Relaxed structures: Fm-3m Au(111) on Pm-3m TiRe(111)

7 cells of Au(111) on 3 of TiRe(111), with [2-31] along [1-21]; the film is strained by −1.4% and −1.4% in the plane and +1.9% along its normal. The learned potential PET-MAD placed the film on the substrate, for up to three pairs of terminations. DFT then relaxed up to 6 Å on each side of the interface, with the rest of the substrate held and the rest of the film rigid, and the same atoms of each slab alone.

The interface (Au35Re21Ti21), relaxed in r2SCAN+rVV10:
77
Lattice="0 7.5858 0 -6.5695 -3.7929 0 0 0 38.4" pbc="T T F"
Re -6.566 1.264 7.631
Re -2.186 1.264 7.631
Re -4.376 5.057 7.631
Ti -4.377 -0.001 8.279
Ti -6.567 3.792 8.279
Ti -2.188 3.792 8.279
Re -2.192 -1.265 8.942
Re -4.381 2.528 8.942
Re -0.002 2.528 8.942
Ti -4.378 -2.528 10.048
Ti -6.567 1.265 10.048
Ti -2.188 1.265 10.048
Re -6.568 -3.792 10.891
Re -4.378 0.001 10.891
Re -2.188 3.794 10.891
Ti -6.569 -1.264 11.796
Ti -2.189 -1.264 11.796
Ti -4.379 2.529 11.796
Re -4.38 -2.529 12.689
Re -2.19 1.264 12.689
Re 0 5.057 12.689
Ti -4.38 0 13.583
Ti 0 0 13.583
Ti -2.19 3.793 13.583
Re -2.193 -1.267 14.466
Re -4.382 2.53 14.461
Re -0.001 2.528 14.458
Ti -2.193 1.269 15.361
Ti -4.383 5.052 15.373
Ti 0 5.054 15.366
Re -4.373 -0.006 16.281
Re -0.011 -0.005 16.28
Re -2.194 3.799 16.295
Ti -6.569 -1.265 17.106
Ti -4.385 2.53 17.123
Ti -2.192 6.307 17.154
Re -6.542 1.245 18.091
Re -2.193 1.311 18.073
Re -4.418 5.034 18.117
Ti -4.195 -0.08 18.865
Ti -0.186 -0.097 18.863
Ti -2.201 3.982 18.933
Au -4.348 2.523 19.812
Au -0.065 2.589 19.758
Au -3.5 -2.008 20.756
Au -2.155 0.62 20.794
Au -0.677 5.505 20.768
Au -5.856 -3.295 21.335
Au -5.002 0.266 21.445
Au -2.386 3.249 21.834
Au -1.872 6.316 23.24
Au -4.574 -1.822 23.458
Au -3.49 1.058 23.488
Au -0.78 1.394 23.457
Au -0.248 4.105 23.473
Au -5.512 2.889 23.551
Au -6.175 -1.29 25.832
Au -3.36 -0.748 25.832
Au -0.544 -0.206 25.832
Au -5.237 1.42 25.832
Au -2.421 1.962 25.832
Au -4.298 4.129 25.832
Au -1.483 4.671 25.832
Au -5.859 -2.917 28.254
Au -4.921 -0.207 28.254
Au -2.105 0.334 28.254
Au -3.982 2.502 28.254
Au -1.167 3.044 28.254
Au -3.044 5.211 28.254
Au -0.228 5.753 28.254
Au -4.611 -1.833 30.738
Au -6.487 0.335 30.738
Au -3.672 0.876 30.738
Au -0.857 1.418 30.738
Au -5.549 3.044 30.738
Au -2.733 3.586 30.738
Au -1.795 6.295 30.738

The strained slab of Fm-3m Au(111) alone (Au35), relaxed in r2SCAN+rVV10:
35
Lattice="0 7.5858 0 -6.5695 -3.7929 0 0 0 23.04" pbc="T T F"
Au -5.957 -2.909 6.685
Au -5.019 -0.2 6.685
Au -2.203 0.343 6.685
Au -4.08 2.51 6.685
Au -1.265 3.051 6.685
Au -3.142 5.219 6.685
Au -0.326 5.761 6.685
Au -4.692 -1.814 9.131
Au -3.754 0.896 9.131
Au -0.938 1.437 9.131
Au -5.631 3.063 9.131
Au -2.815 3.605 9.131
Au 0 4.147 9.132
Au -1.877 6.314 9.131
Au -6.246 -1.272 11.524
Au -3.43 -0.731 11.524
Au -0.615 -0.189 11.524
Au -5.307 1.437 11.524
Au -2.492 1.979 11.524
Au -4.369 4.146 11.524
Au -1.553 4.688 11.524
Au -5.929 -2.9 13.947
Au -4.991 -0.19 13.947
Au -2.175 0.352 13.947
Au -4.053 2.519 13.947
Au -1.237 3.061 13.947
Au -3.114 5.228 13.947
Au -0.298 5.77 13.947
Au -4.681 -1.815 16.43
Au -6.558 0.352 16.43
Au -3.742 0.894 16.43
Au -0.927 1.436 16.43
Au -5.619 3.061 16.43
Au -2.804 3.603 16.43
Au -1.865 6.312 16.43

The interface (Au35Re21Ti21), relaxed in r2SCAN+rVV10:
77
Lattice="0 7.5858 0 -6.5695 -3.7929 0 0 0 38.4" pbc="T T F"
Ti -6.567 -1.27 7.524
Ti -4.377 2.523 7.524
Ti -2.187 6.316 7.524
Re -2.189 1.26 8.407
Re -4.379 5.053 8.407
Re 0.001 5.053 8.407
Ti -6.567 -3.792 9.208
Ti -4.377 0.001 9.208
Ti -2.187 3.794 9.208
Re -2.19 -1.263 10.064
Re -4.38 2.53 10.064
Re 0 2.53 10.064
Ti -4.379 -2.528 11.002
Ti -2.189 1.265 11.002
Ti 0.001 5.058 11.002
Re -4.38 0 11.888
Re 0 0 11.888
Re -2.19 3.793 11.888
Ti -2.19 -1.264 12.765
Ti -4.38 2.529 12.765
Ti 0 2.529 12.765
Re -4.38 -2.529 13.659
Re -2.19 1.264 13.659
Re 0 5.057 13.659
Ti -0.002 0.001 14.542
Ti -2.185 3.792 14.538
Ti -4.381 -0.005 14.589
Re -4.378 2.526 15.464
Re -0.002 2.527 15.488
Re -2.185 6.322 15.482
Ti -6.567 1.266 16.311
Ti -2.186 1.264 16.312
Ti -4.378 5.045 16.302
Re -2.177 3.793 17.232
Re -0.002 0.012 17.262
Re -4.379 -0.028 17.552
Ti -4.383 2.753 18.183
Ti -1.959 6.199 18.233
Ti -0.242 2.402 18.281
Re -4.384 -2.094 18.86
Re -6.208 1.066 18.876
Re -2.541 1.071 18.872
Au -2.389 3.856 19.932
Au -6.451 3.787 20.004
Au -5.668 -0.927 20.921
Au -2.873 -0.872 20.878
Au -4.383 1.922 20.903
Au -1.557 1.725 21.382
Au -0.595 5.244 21.423
Au -5.09 -2.725 23.169
Au -4.095 -0.036 23.377
Au -3.139 2.69 23.468
Au -0.339 3.241 23.536
Au -2.354 5.355 23.529
Au -1.248 0.373 23.646
Au -5.838 2.186 23.617
Au -6.564 -2.246 25.93
Au -3.749 -1.704 25.93
Au -5.626 0.463 25.93
Au -2.81 1.005 25.93
Au -4.687 3.172 25.93
Au -1.872 3.714 25.93
Au -0.933 6.423 25.93
Au -5.31 -1.164 28.353
Au -2.494 -0.622 28.353
Au -4.371 1.545 28.353
Au -1.556 2.087 28.353
Au -6.248 3.713 28.353
Au -3.433 4.254 28.353
Au -0.617 4.796 28.353
Au -5 -2.789 30.836
Au -4.061 -0.08 30.836
Au -1.246 0.462 30.836
Au -5.938 2.087 30.836
Au -3.123 2.629 30.836
Au -0.307 3.171 30.836
Au -2.184 5.338 30.836
